Relaxed surfaces of PtMg3 (P63/mmc)

Miller indices refer to the conventional cell with roughly a = 4.6 Å, c = 8.2 Å. A slab's termination, or an adsorbate's site, needn't be the most stable one. Unless it was free, the lattice is the bulk crystal's, which may come from another functional.

A (10-10) slab (12 Mg and 4 Pt atoms), relaxed in RPBE:
16
Lattice="4.6752 0 0 0 8.4175 0 0 0 22.4177" pbc="T T F"
Mg 0 2.104 7.296
Mg 2.338 4.781 8.399
Mg 2.338 7.845 8.399
Pt 2.338 2.104 8.736
Pt 0 6.313 9.666
Mg 0 0.648 9.896
Mg 0 3.561 9.896
Mg 2.338 6.313 11.035
Mg 2.338 2.104 11.383
Mg 0 4.856 12.521
Mg 0 7.77 12.521
Pt 0 2.104 12.751
Pt 2.338 6.313 13.681
Mg 2.338 0.573 14.019
Mg 2.338 3.636 14.019
Mg 0 6.313 15.122

A (10-10) slab with H added as an adsorbate (1 H, 24 Mg and 8 Pt atoms), relaxed in RPBE with the first 18 atoms held:
33
Lattice="-9.3505 0 0 -4.6752 -8.4175 0 0 0 22.4177" pbc="T T F"
Mg -9.35 -6.313 6.046
Mg -4.675 -6.313 6.046
Mg -7.013 -3.636 7.149
Mg -2.338 -3.636 7.149
Mg -7.013 -0.573 7.149
Mg -2.338 -0.573 7.149
Pt -11.688 -6.313 7.486
Pt -7.013 -6.313 7.486
Pt -9.35 -2.104 8.416
Pt -4.675 -2.104 8.416
Mg -9.35 -7.77 8.646
Mg -4.675 -7.77 8.646
Mg -9.35 -4.856 8.646
Mg -4.675 -4.856 8.646
Mg -7.013 -2.104 9.785
Mg -2.338 -2.104 9.785
Mg -11.688 -6.313 10.133
Mg -7.013 -6.313 10.133
Mg -9.438 -3.57 11.293
Mg -4.588 -3.57 11.293
Mg -9.263 -0.639 11.293
Mg -4.762 -0.639 11.293
Pt -9.301 -6.313 11.378
Pt -4.724 -6.313 11.378
Pt -2.338 -2.158 12.446
Pt -7.013 -2.051 12.446
Mg -7.013 -7.883 12.708
Mg -7.013 -4.743 12.708
Mg -11.688 -7.797 13.013
Mg -11.688 -4.829 13.013
Mg -9.35 -2.104 13.874
Mg -4.675 -2.104 13.874
H -11.688 -6.313 14.194

A (10-10) slab with H added as an adsorbate (1 H, 24 Mg and 8 Pt atoms), relaxed in RPBE with the first 18 atoms held:
33
Lattice="-9.3505 0 0 -4.6752 -8.4175 0 0 0 22.4177" pbc="T T F"
Mg -9.35 -6.313 6.046
Mg -4.675 -6.313 6.046
Mg -7.013 -3.636 7.149
Mg -2.338 -3.636 7.149
Mg -7.013 -0.573 7.149
Mg -2.338 -0.573 7.149
Pt -11.688 -6.313 7.486
Pt -7.013 -6.313 7.486
Pt -9.35 -2.104 8.416
Pt -4.675 -2.104 8.416
Mg -9.35 -7.77 8.646
Mg -4.675 -7.77 8.646
Mg -9.35 -4.856 8.646
Mg -4.675 -4.856 8.646
Mg -7.013 -2.104 9.785
Mg -2.338 -2.104 9.785
Mg -11.688 -6.313 10.133
Mg -7.013 -6.313 10.133
Mg -9.345 -3.563 11.261
Mg -4.664 -3.578 11.305
Mg -9.339 -0.631 11.305
Mg -4.67 -0.646 11.261
Pt -9.342 -6.313 11.509
Pt -4.704 -6.313 11.818
Pt -7.008 -2.097 12.429
Pt -2.333 -2.112 12.429
Mg -7.024 -7.856 12.802
Mg -11.667 -7.846 12.802
Mg -11.667 -4.78 12.802
Mg -7.024 -4.77 12.802
H -5.386 -6.313 13.372
Mg -9.345 -2.17 13.873
Mg -4.669 -2.038 13.873

A (10-10) slab (24 Mg and 8 Pt atoms), relaxed in RPBE with the first 18 atoms held:
32
Lattice="-9.3505 0 0 -4.6752 -8.4175 0 0 0 22.4177" pbc="T T F"
Mg -9.35 -6.313 6.046
Mg -4.675 -6.313 6.046
Mg -7.013 -3.636 7.149
Mg -2.338 -3.636 7.149
Mg -7.013 -0.573 7.149
Mg -2.338 -0.573 7.149
Pt -11.688 -6.313 7.486
Pt -7.013 -6.313 7.486
Pt -9.35 -2.104 8.416
Pt -4.675 -2.104 8.416
Mg -9.35 -7.77 8.646
Mg -4.675 -7.77 8.646
Mg -9.35 -4.856 8.646
Mg -4.675 -4.856 8.646
Mg -7.013 -2.104 9.785
Mg -2.338 -2.104 9.785
Mg -11.688 -6.313 10.133
Mg -7.013 -6.313 10.133
Mg -9.345 -3.56 11.277
Mg -4.68 -3.56 11.277
Mg -9.356 -0.649 11.277
Mg -4.67 -0.649 11.277
Pt -9.347 -6.313 11.513
Pt -4.679 -6.313 11.513
Pt -7.013 -2.103 12.433
Pt -2.338 -2.105 12.433
Mg -7.013 -7.85 12.803
Mg -11.688 -7.847 12.796
Mg -11.688 -4.779 12.796
Mg -7.013 -4.776 12.803
Mg -9.35 -2.104 13.874
Mg -4.675 -2.104 13.874

A (0001) slab (6 Mg and 2 Pt atoms), relaxed in RPBE:
8
Lattice="4.6752 0 0 -2.3376 4.0489 0 0 0 21.4452" pbc="T T F"
Mg 0 2.699 7.248
Pt 2.338 1.35 8.623
Mg 0 0 8.659
Mg 0 2.699 10.121
Mg 2.338 1.35 11.325
Mg 0 0 12.786
Pt 0 2.699 12.822
Mg 2.338 1.35 14.198

A (0001) slab with H added as an adsorbate (1 H, 18 Mg and 6 Pt atoms), relaxed in RPBE with the first 12 atoms held:
25
Lattice="0 8.0977 0 -7.0129 4.0489 0 0 0 21.4452" pbc="T T F"
Mg -4.675 2.699 5.998
Mg 0 2.699 5.998
Mg -2.338 6.748 5.998
Mg 0 0 7.409
Pt -2.338 1.35 7.373
Mg -2.338 4.049 7.409
Pt -4.675 5.398 7.373
Pt 0 5.398 7.373
Mg -4.675 8.098 7.409
Mg -4.675 2.699 8.871
Mg 0 2.699 8.871
Mg -2.338 6.748 8.871
Mg -4.513 5.49 10.146
Mg -7.009 9.262 10.146
Mg -2.5 1.443 10.176
Mg -7.006 4.046 10.735
Pt -7.001 6.676 11.549
Pt -2.269 6.776 11.549
Pt -4.744 2.74 11.645
Mg -2.319 4.04 11.906
Mg -4.657 8.088 11.907
Mg -1.678 0.97 12.988
Mg -5.22 5.151 12.956
Mg -0.057 5.996 12.956
H -5.025 2.907 13.322

A (0001) slab (18 Mg and 6 Pt atoms), relaxed in RPBE with the first 12 atoms held:
24
Lattice="0 8.0977 0 -7.0129 4.0489 0 0 0 21.4452" pbc="T T F"
Mg -4.675 2.699 5.998
Mg 0 2.699 5.998
Mg -2.338 6.748 5.998
Mg 0 0 7.409
Pt -2.338 1.35 7.373
Mg -2.338 4.049 7.409
Pt -4.675 5.398 7.373
Pt 0 5.398 7.373
Mg -4.675 8.098 7.409
Mg -4.675 2.699 8.871
Mg 0 2.699 8.871
Mg -2.338 6.748 8.871
Mg -2.501 1.444 10.19
Mg 0 5.21 10.188
Mg -4.513 5.493 10.188
Mg -0.001 0 10.726
Pt 0 2.619 11.532
Pt -4.747 2.741 11.532
Pt -2.268 6.789 11.532
Mg -2.338 4.048 11.965
Mg -4.675 8.098 11.965
Mg -1.707 0.986 12.993
Mg -5.302 5.037 12.991
Mg 0 6.122 12.991
